Relaxed structures from a DFT study of the reaction Si-Si + HF → Si-F + H-Si of one molecule with one Si-Si bond in amorphous SiOₓ with x = 1.75 (modelled as Si40O70)

They can include metastable forms, forms that only their symmetry keeps from distorting, and reference structures, such as a clean host or a free molecule. Many lattices were held, and may come from another functional. Learned potentials proposed many of the starting structures, and made any amorphous part.

A cell of the film with the gas or its products, at a minimum along the reaction's path (1 F, 1 H, 70 O and 40 Si atoms), relaxed in r2SCAN+rVV10:
112
Lattice="11.7108 -0.0934 -0.024 -0.0935 11.9076 -0.0671 -0.0239 -0.0672 11.7924" pbc="T T T"
Si 7.797 6.088 0.035
O 11.202 6.127 0.019
O 2.1 5.909 0.216
O 11.582 1.137 0.308
Si 8.315 0.206 0.529
O 4.128 4.25 0.472
O 6.4 5.487 0.544
Si 5.731 4.019 0.594
O 10.644 10.036 0.738
Si 6.3 9.865 0.84
O 6.784 11.412 0.774
O 10.904 3.637 0.905
O 8.281 7.229 1.058
Si 11.651 2.316 1.405
O 1.488 2.712 1.61
O 4.856 9.774 1.566
F 3.822 2.208 1.942
O 8.821 0.774 1.966
O 6.129 3.354 2.03
Si 7.777 8.451 1.995
Si 10.542 9.792 2.343
O 2.715 8.629 2.599
O 9.098 9.127 2.645
O 11.016 1.86 2.817
Si 2.583 2.813 2.763
O 0.036 8.914 2.813
Si 3.904 9.718 2.849
O 3.247 11.182 3.081
Si 9.9 0.747 3.182
O 6.885 7.895 3.225
O 10.551 11.203 3.157
O 2.38 4.342 3.279
Si 5.629 3.676 3.54
Si 1.379 8.323 3.492
O 5.665 5.281 3.724
H 4.26 3.29 3.838
O 1.188 6.722 3.756
O 2.436 1.714 3.942
O 4.829 9.315 4.137
Si 3.304 0.397 4.317
Si 2.041 5.476 4.384
Si 5.979 8.212 4.529
O 9.191 1.165 4.575
O 4.842 0.764 4.674
O 6.39 2.892 4.732
O 3.41 6.173 4.886
O 1.631 9.135 4.858
Si 5.027 6.152 4.951
O 2.421 11.658 5.496
Si 5.972 1.529 5.569
O 1.299 4.708 5.62
O 6.977 8.766 5.689
Si 8.178 0.827 5.811
O 8.21 11.118 5.884
Si 2.028 10.182 6
O 5.376 5.338 6.3
Si 7.237 10.063 6.611
O 3.322 9.584 6.781
O 5.779 10.745 6.82
O 5.254 1.779 7.035
O 0.758 10.341 6.98
O 8.598 1.613 7.198
Si 0.942 4.516 7.205
O 11.06 4.142 7.374
O 7.187 3.844 7.504
O 0.895 7.763 7.457
Si 6.27 5.161 7.607
Si 4.466 10.293 7.661
O 7.199 6.48 7.765
O 1.645 3.235 7.949
Si 0.356 9.193 8.037
O 7.902 9.759 8.04
Si 1.522 6.486 8.247
O 10.477 9.1 8.18
Si 8.236 2.827 8.261
O 3.902 11.672 8.285
O 3.154 6.54 8.366
Si 4.737 1.204 8.472
Si 10.058 4.216 8.65
O 9.537 5.758 8.743
O 4.944 9.222 8.75
O 5.287 5.026 8.885
Si 8.308 6.796 8.911
Si 9.024 8.94 8.87
O 3.655 2.182 9.14
Si 2.1 2.553 9.355
O 1.153 9.491 9.395
O 5.987 1.039 9.497
Si 4.114 5.924 9.553
O 1.201 1.267 9.792
O 0.929 6.564 9.757
O 10.792 3.975 10.103
Si 7.067 2.055 10.193
O 7.578 6.598 10.342
Si 4.737 8.787 10.285
O 10.813 11.35 10.252
O 4.728 7.184 10.364
O 9.066 9.459 10.411
O 2.046 3.606 10.591
O 3.355 9.4 10.848
Si 0.507 0.32 10.912
Si 1.757 9.578 10.883
O 6.232 3.094 11.126
O 6.011 9.308 11.112
O 8.078 1.303 11.214
Si 3.016 4.765 11.209
Si 9.769 10.623 11.298
Si 0.895 6.754 11.363
O 1.435 11.081 11.415
Si 10.456 4.617 11.571
O 8.866 4.832 11.732
O 1.104 8.326 11.716

A cell of the film after the reaction (1 F, 1 H, 70 O and 40 Si atoms), relaxed in r2SCAN+rVV10:
112
Lattice="11.7108 -0.0934 -0.024 -0.0935 11.9076 -0.0671 -0.0239 -0.0672 11.7924" pbc="T T T"
Si 7.823 6.084 0.049
O 1.145 8.361 -0.028
O 8.918 4.89 0.099
O 11.23 6.108 0.085
O 2.147 5.878 0.231
O 0.013 1.208 0.386
O 4.167 4.166 0.44
Si 8.314 0.235 0.499
Si 5.783 4.026 0.548
O 6.385 5.529 0.501
O 10.593 10 0.729
Si 6.272 9.896 0.845
O 6.79 11.435 0.772
O 11.045 3.614 0.907
O 8.272 7.283 1.019
Si 0.069 2.394 1.468
O 4.81 9.837 1.545
O 1.628 2.686 1.709
O 8.851 0.857 1.902
O 6.325 3.391 1.937
Si 7.744 8.467 1.988
Si 10.498 9.794 2.343
F 4.07 2.54 2.422
O 2.673 8.626 2.586
O 9.056 9.135 2.669
O 11.078 1.857 2.832
O -0.003 8.929 2.828
Si 3.854 9.728 2.827
Si 2.617 2.861 2.948
Si 9.899 0.789 3.144
O 3.155 11.172 3.08
O 10.503 11.222 3.128
O 6.847 7.845 3.182
Si 6.369 3.954 3.47
O 2.45 4.36 3.471
Si 1.342 8.32 3.489
O 5.341 5.219 3.587
H 7.753 4.361 3.762
O 1.149 6.715 3.751
O 2.437 1.709 4.061
O 4.796 9.304 4.093
Si 3.253 0.34 4.363
O 9.137 1.227 4.506
Si 2.001 5.531 4.486
Si 5.934 8.186 4.481
O 5.884 2.906 4.608
O 4.803 0.579 4.737
Si 4.942 6.134 4.88
O 1.604 9.088 4.875
O 3.333 6.27 5.025
Si 5.848 1.557 5.508
O 2.338 11.607 5.518
O 6.94 8.765 5.625
Si 8.102 0.89 5.729
O 1.222 4.754 5.683
O 8.103 11.173 5.77
Si 1.992 10.127 6.026
O 5.448 5.337 6.186
Si 7.201 10.076 6.532
O 3.299 9.549 6.799
O 5.745 10.732 6.797
O 5.209 1.782 7.016
O 0.729 10.285 7.009
O 8.563 1.623 7.132
Si 0.921 4.485 7.263
O 7.19 3.851 7.424
O 11.055 4.055 7.422
Si 6.265 5.163 7.538
O 0.858 7.709 7.487
Si 4.45 10.279 7.655
O 7.175 6.485 7.757
O 7.922 9.777 7.937
O 1.666 3.201 7.956
Si 0.332 9.141 8.066
Si 8.213 2.828 8.208
O 10.458 9.068 8.202
Si 1.499 6.451 8.296
O 3.882 11.66 8.273
O 3.128 6.536 8.395
Si 4.725 1.189 8.454
O 9.557 5.779 8.647
Si 10.024 4.216 8.661
O 4.963 9.228 8.748
O 5.249 4.993 8.785
Si 8.982 8.956 8.839
Si 8.313 6.791 8.877
O 3.671 2.168 9.166
Si 2.115 2.529 9.368
O 1.127 9.435 9.426
O 5.985 1.018 9.466
Si 4.13 5.898 9.532
O 1.233 1.232 9.802
O 0.917 6.541 9.806
Si 7.063 2.053 10.132
O 10.717 4 10.135
O 7.659 6.509 10.324
O 4.808 7.148 10.308
Si 4.761 8.753 10.269
O 10.837 11.358 10.288
O 9.008 9.521 10.365
O 2.046 3.593 10.596
O 3.358 9.311 10.833
Si 0.559 0.286 10.934
Si 1.767 9.521 10.896
O 6.27 3.14 11.042
O 6.005 9.303 11.123
O 8.071 1.304 11.159
Si 3.052 4.73 11.211
Si 9.753 10.631 11.288
Si 0.92 6.721 11.412
O 1.476 11.032 11.42
Si 10.474 4.604 11.635

A cell of the film with the gas or its products, at a minimum along the reaction's path (1 F, 1 H, 70 O and 40 Si atoms), relaxed in r2SCAN+rVV10:
112
Lattice="11.7108 -0.0934 -0.024 -0.0935 11.9076 -0.0671 -0.0239 -0.0672 11.7924" pbc="T T T"
Si 10.571 4.663 0.012
O 1.171 8.385 0.027
Si 7.897 5.955 0.174
O 11.226 6.151 0.176
O 2.135 5.881 0.257
O 0.2 1.261 0.42
O 4.135 4.153 0.429
O 9.014 4.805 0.429
Si 5.744 3.943 0.524
Si 8.367 0.262 0.555
O 6.455 5.388 0.608
O 10.621 9.999 0.725
Si 6.289 9.919 0.875
O 6.855 11.447 0.87
O 11.346 3.663 0.989
O 8.253 7.278 1.007
Si 0.333 2.407 1.541
O 4.815 9.861 1.56
O 1.926 2.617 1.772
O 8.951 0.947 1.909
O 5.982 3.182 1.945
Si 7.744 8.457 1.987
Si 10.5 9.808 2.337
O 2.67 8.623 2.613
O 9.053 9.149 2.65
O -0.005 8.95 2.83
Si 3.86 9.717 2.844
O 11.249 1.844 2.858
Si 10.005 0.835 3.148
Si 2.817 3.019 3.075
O 3.159 11.157 3.123
O 10.529 11.233 3.115
O 6.848 7.814 3.172
Si 5.097 3.546 3.272
O 2.132 4.406 3.542
Si 1.329 8.38 3.526
O 5.153 5.15 3.582
O 1.096 6.809 3.873
O 2.638 1.75 4.086
O 4.803 9.27 4.098
Si 3.321 0.326 4.399
O 9.232 1.22 4.526
Si 5.94 8.146 4.471
O 5.814 2.887 4.609
Si 1.896 5.594 4.593
O 4.902 0.489 4.722
H 7.287 3.861 4.787
F 8.105 4.336 4.772
Si 4.902 6.104 4.891
O 1.595 9.203 4.876
O 3.294 6.231 5.116
Si 5.883 1.511 5.524
O 6.946 8.749 5.607
O 2.395 11.659 5.583
Si 8.174 0.905 5.733
O 1.129 4.848 5.807
O 8.112 11.183 5.798
Si 2.003 10.177 6.069
O 5.493 5.344 6.184
Si 7.218 10.051 6.528
O 3.302 9.545 6.816
O 5.761 10.705 6.808
O 5.223 1.715 7.021
O 8.602 1.645 7.14
O 0.741 10.306 7.059
Si 0.951 4.482 7.374
O 7.146 3.817 7.492
O 0.86 7.711 7.516
O 11.135 3.925 7.614
Si 6.265 5.161 7.567
Si 4.471 10.247 7.67
O 1.812 3.207 7.936
O 7.186 6.46 7.862
O 7.929 9.699 7.925
Si 0.33 9.142 8.094
Si 8.231 2.831 8.233
O 10.454 9.047 8.227
O 3.906 11.621 8.31
Si 1.491 6.478 8.373
Si 4.765 1.14 8.478
O 3.116 6.637 8.498
O 9.641 5.791 8.588
Si 10.036 4.215 8.757
O 5.193 5.005 8.772
O 4.992 9.188 8.75
Si 8.982 8.931 8.881
Si 8.363 6.725 8.956
O 3.747 2.137 9.218
Si 2.189 2.521 9.362
O 6.042 0.95 9.463
O 1.111 9.428 9.464
Si 4.144 5.941 9.571
O 1.294 1.229 9.782
O 0.87 6.578 9.867
Si 7.095 2.008 10.132
O 10.634 4.033 10.274
Si 4.803 8.752 10.285
O 10.882 11.422 10.341
O 7.817 6.226 10.396
O 4.914 7.144 10.351
O 9.017 9.587 10.368
O 2.058 3.608 10.567
O 3.376 9.264 10.825
Si 1.792 9.517 10.914
Si 0.639 0.31 10.952
O 6.257 3.088 11.022
O 6.016 9.379 11.133
O 8.087 1.302 11.195
Si 3.031 4.754 11.209
Si 9.787 10.669 11.306
O 1.545 11.038 11.419
Si 0.908 6.752 11.472

A cell of the film with the gas or its products, at a minimum along the reaction's path (1 F, 1 H, 70 O and 40 Si atoms), relaxed in r2SCAN+rVV10:
112
Lattice="11.7108 -0.0934 -0.024 -0.0935 11.9076 -0.0671 -0.0239 -0.0672 11.7924" pbc="T T T"
Si 10.609 4.74 -0.032
O 1.201 8.463 0
O 11.286 6.213 0.144
Si 7.916 6.031 0.155
O 2.218 5.998 0.292
O 0.136 1.318 0.359
O 4.198 4.194 0.379
O 9.048 4.889 0.357
Si 5.805 3.98 0.537
O 10.622 9.814 0.533
O 6.496 5.438 0.628
Si 8.439 0.259 0.663
Si 6.296 9.96 0.86
O 11.331 3.728 0.969
O 8.3 7.327 1.019
O 6.902 11.474 0.957
Si 0.39 2.486 1.432
O 1.986 2.743 1.559
O 4.828 9.874 1.561
O 6.003 3.213 1.969
Si 7.781 8.525 1.973
O 9.107 0.835 2.051
Si 10.612 9.705 2.157
O 2.693 8.614 2.635
O 9.103 9.266 2.582
O 0.012 8.753 2.676
O 11.445 1.869 2.792
Si 3.87 9.726 2.845
O 10.941 11.146 2.813
Si 2.821 3.086 2.919
Si 10.372 0.702 3.108
O 3.168 11.164 3.113
O 6.931 7.892 3.199
Si 5.064 3.584 3.266
O 2.107 4.433 3.459
Si 1.331 8.331 3.502
O 5.247 5.184 3.565
O 2.549 1.786 3.862
O 1.115 6.779 3.909
O 4.813 9.282 4.094
Si 3.071 0.358 4.353
Si 5.983 8.206 4.479
F 7.879 1.953 4.606
Si 1.955 5.571 4.576
O 10.034 0.833 4.692
O 5.398 2.873 4.696
O 1.481 9.189 4.848
Si 4.973 6.115 4.884
O 4.501 0.49 5.088
O 3.358 6.222 5.065
O 1.896 11.741 5.355
Si 8.7 0.998 5.592
O 6.947 8.907 5.592
O 7.988 11.41 5.659
Si 5.329 1.686 5.794
O 1.257 4.792 5.81
Si 1.812 10.265 5.984
H 6.605 1.196 6.219
O 5.529 5.333 6.183
Si 7.196 10.248 6.466
O 3.217 9.851 6.7
O 5.742 10.824 6.865
O 0.594 10.304 7.03
O 8.825 1.727 7.051
O 4.665 2.071 7.237
Si 1.032 4.515 7.386
O 7.16 3.762 7.504
O 0.895 7.735 7.507
O 11.19 4.021 7.592
Si 6.286 5.121 7.568
Si 4.398 10.399 7.652
O 7.216 6.424 7.819
O 8.047 9.883 7.786
O 1.879 3.263 8.02
Si 0.326 9.141 8.105
Si 8.333 2.831 8.201
O 10.471 8.977 8.347
Si 1.559 6.517 8.359
O 3.184 6.673 8.447
O 3.867 11.727 8.411
O 9.652 5.869 8.611
Si 4.62 1.289 8.669
Si 10.079 4.296 8.732
O 4.859 9.261 8.693
O 5.233 5.021 8.796
Si 8.93 9.011 8.82
Si 8.343 6.788 8.93
O 6.044 1.102 9.43
O 1.187 9.488 9.411
Si 2.121 2.616 9.492
O 3.657 2.145 9.626
Si 4.185 5.997 9.559
O 1.162 1.337 9.759
O 0.971 6.63 9.865
Si 7.186 2.027 10.163
O 10.687 4.093 10.239
Si 4.789 8.846 10.248
O 4.936 7.235 10.31
O 8.869 9.699 10.291
O 10.831 11.433 10.296
O 7.794 6.348 10.388
O 1.964 3.761 10.636
Si 0.57 0.354 10.903
O 3.392 9.359 10.856
Si 1.807 9.595 10.887
O 6.39 3.153 11.043
O 6.002 9.5 11.091
Si 3.059 4.836 11.225
O 8.112 1.29 11.283
Si 9.754 10.652 11.261
O 1.511 11.116 11.37
Si 0.974 6.824 11.469

A cell of the film after the reaction (1 F, 1 H, 70 O and 40 Si atoms), relaxed in r2SCAN+rVV10:
112
Lattice="11.7108 -0.0934 -0.024 -0.0935 11.9076 -0.0671 -0.0239 -0.0672 11.7924" pbc="T T T"
Si 10.604 4.778 -0.022
Si 7.87 6.038 0.12
O 1.251 8.433 0.06
O 11.288 6.242 0.189
O 0.154 1.405 0.25
O 9.029 4.925 0.287
O 2.201 5.909 0.254
O 4.21 4.194 0.373
O 10.691 9.934 0.545
Si 5.809 3.994 0.558
Si 8.457 0.308 0.687
O 6.495 5.45 0.716
Si 6.259 10.006 0.809
O 8.289 7.384 0.888
O 6.915 11.499 0.886
O 11.248 3.752 1.013
Si 0.346 2.511 1.397
O 1.932 2.827 1.492
O 4.817 9.973 1.576
O 5.984 3.155 1.948
Si 7.755 8.541 1.885
O 9.036 0.85 2.124
Si 10.591 9.755 2.162
O 9.07 9.291 2.493
O 11.411 1.844 2.743
O -0.013 8.801 2.685
O 2.661 8.848 2.721
Si 2.765 3.071 2.871
Si 3.942 9.833 2.927
O 10.848 11.163 2.919
O 6.957 7.84 3.11
Si 10.311 0.739 3.157
Si 5.015 3.499 3.229
O 3.431 11.311 3.343
O 2.13 4.416 3.486
Si 1.307 8.371 3.505
O 5.228 5.09 3.558
O 2.341 1.763 3.74
O 1.206 6.777 3.744
O 4.9 9.232 4.09
Si 6.073 8.15 4.436
Si 2.805 0.421 4.451
Si 1.985 5.606 4.538
O 5.304 2.708 4.613
O 9.933 0.978 4.724
H 6.105 0.379 4.908
Si 5.014 6.062 4.855
O 1.329 9.015 4.973
F 7.709 2.03 5.111
O 3.4 6.224 5.052
O 1.479 11.596 5.104
O 7.092 8.874 5.501
Si 5.309 1.395 5.569
O 3.801 0.808 5.652
Si 8.727 1.01 5.8
O 1.204 4.925 5.782
O 8.047 11.413 5.831
Si 1.629 10.237 5.959
O 5.595 5.272 6.139
Si 7.201 10.177 6.465
O 3.098 9.983 6.622
O 5.681 10.671 6.694
O 0.509 10.327 7.102
O 5.608 1.674 7.16
O 8.918 1.675 7.273
Si 0.996 4.561 7.345
Si 6.344 5.149 7.543
O 7.286 3.843 7.561
O 11.148 4.102 7.573
O 0.867 7.765 7.56
Si 4.351 10.374 7.556
O 7.234 6.49 7.765
O 1.816 3.248 7.882
O 7.905 9.814 7.868
Si 0.245 9.145 8.159
Si 8.369 2.859 8.314
O 10.379 8.962 8.328
Si 1.543 6.53 8.376
O 3.169 6.679 8.441
O 4.013 11.719 8.38
Si 4.921 1.2 8.572
O 4.764 9.219 8.606
O 5.258 5.073 8.744
O 9.632 5.899 8.706
Si 10.101 4.334 8.784
Si 8.871 9.015 8.892
Si 8.296 6.795 8.96
O 3.842 2.252 9.141
Si 2.267 2.578 9.295
Si 4.205 6.018 9.532
O 1.044 9.493 9.501
O 6.112 1.017 9.663
O 1.39 1.264 9.704
O 0.964 6.638 9.884
Si 7.226 2.062 10.25
Si 4.744 8.874 10.185
O 10.789 4.137 10.258
O 7.639 6.278 10.347
O 4.923 7.269 10.293
O 8.891 9.772 10.33
O 10.878 11.495 10.254
O 2.132 3.675 10.49
O 3.35 9.383 10.796
Si 0.645 0.387 10.855
Si 1.771 9.596 10.929
O 6.41 3.23 11.042
O 5.935 9.559 11.039
Si 3.099 4.807 11.17
Si 9.807 10.746 11.258
O 8.192 1.427 11.391
O 1.508 11.124 11.418
Si 0.986 6.806 11.489

A cell of the film with the gas or its products, at a minimum along the reaction's path (1 F, 1 H, 70 O and 40 Si atoms), relaxed in r2SCAN+rVV10:
112
Lattice="11.7661 0.1182 -0.249 0.117 11.8672 0.2287 -0.248 0.2287 11.9931" pbc="T T T"
O 2.653 5.6 0.138
O 10.828 8.33 0.18
O 5.686 10.965 0.332
O 3.286 0.47 0.58
Si 9.395 7.811 0.742
O 8.181 1.364 0.989
O 4.824 8.158 1.011
O 4.762 4.233 1.067
O 0.181 5.321 1.056
Si 4.798 11.778 1.43
O 9.689 6.485 1.636
O 8.669 8.972 1.597
O 5.676 1.056 1.787
Si 11.087 5.77 2.132
Si 7.243 0.812 2.208
O 6.003 6.294 2.304
Si 5.555 4.744 2.36
Si 5.303 7.752 2.515
O 6.883 3.861 2.567
O 4.421 10.811 2.664
O 7.628 11.104 2.692
O 10.791 4.337 2.842
Si 7.891 9.523 2.905
O 6.483 8.736 3.076
O 1.99 7.301 3.405
O 11.397 8.74 3.483
O 7.527 1.595 3.595
O 4.58 4.573 3.634
Si 0.413 7.159 3.796
O 10.34 1.867 3.899
Si 7.408 3.175 3.938
Si 3.433 7.766 3.997
Si 10.334 3.484 4.134
F 1.736 4.588 4.108
O 8.859 9.279 4.187
Si 3.992 10.706 4.207
O 8.78 3.847 4.398
O 3.195 9.326 4.4
Si 10.426 9.524 4.542
O 10.692 11.118 4.473
O 3.004 11.907 4.638
Si 10.783 0.689 4.928
H 1.43 4.595 5.02
Si 4.902 4.065 5.14
O 6.424 3.498 5.175
O 5.289 10.647 5.189
O 0.576 0.929 5.377
O 3.988 2.761 5.41
O 0.246 6.715 5.381
O 3.827 6.975 5.361
Si 2.058 0.454 5.755
O 10.799 8.96 6.031
Si 11.138 4.048 6.239
O 10.016 0.722 6.382
O 0.946 4.378 6.5
Si 4.327 5.898 6.466
Si 0.226 7.773 6.626
O 1.686 8.474 6.569
Si 3.249 2.152 6.733
O 6.558 8.842 6.711
Si 5.508 10.08 6.695
O 10.128 5.192 6.773
O 2.004 11.049 6.962
O 7.967 6.558 7.163
O 11.105 2.843 7.33
O 4.098 9.524 7.31
O 3.109 5.408 7.437
Si 2.48 9.588 7.421
Si 2.194 4.065 7.524
O 5.392 6.598 7.459
Si 6.726 7.495 7.611
O 6.084 11.323 7.551
O 4.318 1.512 7.783
Si 10.153 1.601 7.77
Si 8.995 5.528 7.878
O 6.892 1.868 8.023
O 0.011 7.131 8.086
Si 5.693 0.793 8.194
O 8.253 4.167 8.385
Si 8.204 2.559 8.697
O 1.948 9.368 8.92
O 10.934 0.829 8.972
O 1.589 3.87 8.997
O 9.718 6.281 9.127
O 6.981 7.929 9.136
Si 11.143 7.052 9.329
O 5.564 0.331 9.733
O 2.303 1.66 10.253
O 8.114 2.333 10.326
O 10.891 10.364 10.261
Si 2.145 3.25 10.374
O 0.338 5.972 10.472
Si 2.409 9.408 10.456
O 3.732 8.523 10.56
Si 11.034 11.932 10.635
O 3.583 3.949 10.689
Si 6.961 8.457 10.661
O 7.175 10.077 10.656
Si 11.335 8.891 10.77
O 2.783 10.929 10.829
Si 6.536 11.489 11.147
Si 2.112 0.412 11.264
O 9.66 0.491 11.321
O 4.833 6.282 11.255
Si 8.163 1.116 11.435
O 1.178 8.847 11.351
O 0.511 0.243 11.503
O 1.077 3.684 11.522
O 8.178 7.733 11.47
Si 4.898 7.896 11.48
Si 3.834 5.132 11.769
Si 0.901 5.286 11.82

A cell of the film with the gas or its products, at a minimum along the reaction's path (1 F, 1 H, 70 O and 40 Si atoms), relaxed in r2SCAN+rVV10:
112
Lattice="11.7661 0.1182 -0.249 0.117 11.8672 0.2287 -0.248 0.2287 11.9931" pbc="T T T"
O 2.624 5.626 0.106
O 10.805 8.33 0.19
O 5.683 10.943 0.359
O 3.273 0.442 0.607
Si 9.384 7.798 0.766
O 8.162 1.354 1
O 0.146 5.36 1.015
O 4.846 8.127 1.045
O 4.649 4.251 1.138
Si 4.786 11.751 1.453
O 8.652 8.967 1.605
O 9.686 6.487 1.676
O 5.659 1.032 1.818
Si 11.099 5.764 2.129
Si 7.232 0.8 2.226
Si 5.491 4.722 2.408
O 5.943 6.264 2.427
O 6.814 3.833 2.566
Si 5.292 7.755 2.565
O 4.408 10.775 2.682
O 7.623 11.096 2.721
O 10.853 4.321 2.826
Si 7.893 9.514 2.925
O 6.491 8.719 3.11
F 1.925 4.097 3.296
H 2.867 4.207 3.378
O 2.004 7.222 3.466
O 11.424 8.743 3.482
O 7.524 1.599 3.604
O 4.5 4.48 3.689
Si 0.407 7.145 3.815
O 10.347 1.868 3.906
Si 7.426 3.184 3.919
Si 3.426 7.768 4.04
Si 10.366 3.489 4.123
O 8.879 9.265 4.19
Si 3.97 10.691 4.224
O 8.803 3.877 4.306
O 3.143 9.323 4.423
Si 10.445 9.53 4.537
O 10.692 11.124 4.453
O 3.006 11.913 4.648
Si 10.78 0.685 4.932
O 6.481 3.553 5.179
Si 4.942 4.044 5.223
O 5.268 10.607 5.2
O 0.573 0.91 5.402
O 0.205 6.712 5.391
O 3.864 6.964 5.385
O 4.074 2.715 5.494
Si 2.057 0.443 5.772
O 10.819 8.989 6.031
Si 11.156 4.058 6.229
O 10.001 0.704 6.38
O 0.934 4.404 6.53
Si 4.334 5.898 6.514
Si 0.212 7.768 6.633
O 1.691 8.435 6.591
O 6.562 8.84 6.736
Si 5.496 10.063 6.713
Si 3.234 2.141 6.778
O 10.105 5.174 6.764
O 2.016 11.021 6.96
O 7.955 6.546 7.164
O 11.082 2.835 7.311
O 4.096 9.488 7.331
Si 2.478 9.561 7.436
Si 2.167 4.068 7.518
O 3.122 5.392 7.468
O 5.391 6.602 7.507
Si 6.733 7.493 7.633
O 6.048 11.326 7.555
Si 10.138 1.596 7.763
O 4.267 1.489 7.861
Si 8.982 5.507 7.872
O 6.853 1.863 8.039
O -0.032 7.143 8.09
Si 5.662 0.78 8.224
O 8.228 4.152 8.383
Si 8.181 2.544 8.698
O 1.951 9.354 8.937
O 10.914 0.826 8.974
O 1.609 3.847 9.011
O 9.691 6.26 9.129
O 7.001 7.924 9.156
Si 11.111 7.041 9.331
O 5.561 0.293 9.756
O 2.304 1.644 10.285
O 8.096 2.316 10.33
O 10.873 10.356 10.262
Si 2.146 3.235 10.391
O 0.322 5.952 10.44
Si 2.396 9.386 10.478
O 3.713 8.491 10.604
Si 11.02 11.925 10.635
O 3.584 3.931 10.727
Si 6.96 8.435 10.684
O 7.181 10.053 10.695
Si 11.309 8.882 10.775
O 2.775 10.905 10.857
Si 6.536 11.465 11.174
Si 2.102 0.392 11.286
O 9.652 0.486 11.331
O 4.844 6.256 11.303
Si 8.153 1.104 11.445
O 1.153 8.83 11.358
O 0.498 0.226 11.506
O 1.07 3.684 11.53
O 8.161 7.697 11.504
Si 4.897 7.875 11.507
Si 3.8 5.133 11.788
Si 0.878 5.287 11.799

A cell of the film with the gas or its products, at a minimum along the reaction's path (1 F, 1 H, 70 O and 40 Si atoms), relaxed in r2SCAN+rVV10:
112
Lattice="11.7661 0.1182 -0.249 0.117 11.8672 0.2287 -0.248 0.2287 11.9931" pbc="T T T"
O 10.844 8.399 0.226
O 5.71 11.013 0.389
O 3.263 0.46 0.657
Si 9.383 7.908 0.724
O 0.282 5.615 0.84
O 8.17 1.422 0.987
O 4.875 8.146 0.977
O 4.772 4.334 1.185
Si 4.804 11.805 1.482
O 9.662 6.549 1.561
O 8.64 9.057 1.578
O 5.665 1.095 1.865
Si 11.065 5.765 1.875
O 10.668 4.175 2.044
Si 7.255 0.899 2.238
Si 5.638 4.796 2.443
O 6.009 6.362 2.444
O 7.044 4.011 2.527
Si 5.301 7.825 2.515
O 4.448 10.775 2.669
O 7.648 11.196 2.747
Si 7.888 9.605 2.906
O 6.476 8.823 3.071
O 1.975 7.181 3.433
O 11.386 8.693 3.443
Si 10.596 3.385 3.454
O 7.626 1.743 3.574
O 10.525 1.775 3.611
O 4.74 4.455 3.743
Si 0.368 7.084 3.777
Si 7.694 3.347 3.856
Si 3.408 7.772 3.966
O 9.189 3.897 4.089
O 8.887 9.348 4.159
Si 3.943 10.694 4.188
F 0.245 3.785 4.261
O 3.11 9.326 4.366
Si 10.462 9.547 4.506
O 10.783 11.139 4.502
O 2.968 11.936 4.525
Si 10.863 0.76 4.862
O 6.849 3.788 5.17
O 5.203 10.659 5.213
Si 5.243 4.095 5.252
O 3.926 6.98 5.289
O 0.635 1.011 5.419
O 0.222 6.702 5.372
O 4.525 2.69 5.626
H 10.715 3.175 5.554
Si 2.132 0.51 5.696
O 10.808 8.98 5.991
O 10.065 0.961 6.293
Si 4.43 5.949 6.438
Si 0.212 7.779 6.599
O 1.676 8.485 6.595
Si 3.381 2.193 6.684
Si 11.155 3.985 6.65
O 0.876 4.429 6.747
O 6.589 8.92 6.689
Si 5.477 10.105 6.711
O 10.061 5.148 6.827
O 2.114 11.085 6.892
O 7.972 6.601 7.173
O 3.174 5.442 7.331
O 4.104 9.473 7.333
Si 2.488 9.612 7.418
Si 2.279 4.097 7.473
O 5.404 6.707 7.477
Si 6.756 7.578 7.597
O 6.001 11.367 7.575
Si 10.103 1.617 7.821
O 4.174 1.481 7.925
O 11.102 2.914 7.868
Si 8.939 5.536 7.922
O 6.773 1.922 8.054
O -0.078 7.184 8.057
Si 5.602 0.817 8.252
O 8.155 4.192 8.416
Si 8.123 2.575 8.695
O 10.781 0.658 8.933
O 1.959 9.473 8.931
O 1.93 3.823 9.011
O 7.033 8.033 9.106
O 9.696 6.262 9.17
Si 11.133 7.032 9.311
O 5.528 0.354 9.789
O 2.351 1.607 10.326
O 8.108 2.335 10.324
O 0.439 5.917 10.269
O 10.879 10.3 10.276
Si 2.309 3.202 10.427
O 3.727 8.447 10.527
Si 2.426 9.377 10.466
Si 6.972 8.525 10.635
Si 10.995 11.868 10.636
O 7.168 10.139 10.665
O 3.756 3.833 10.84
Si 11.344 8.845 10.793
O 2.818 10.86 10.961
Si 6.532 11.535 11.185
Si 2.112 0.365 11.325
O 9.651 0.473 11.349
O 4.965 6.256 11.258
O 1.193 8.779 11.333
Si 8.164 1.135 11.446
O 8.202 7.824 11.433
Si 4.933 7.88 11.444
O 1.181 3.726 11.494
Si 1.005 5.346 11.668
O 0.612 12.072 11.695
Si 3.945 5.127 11.794
O 2.51 5.875 11.985
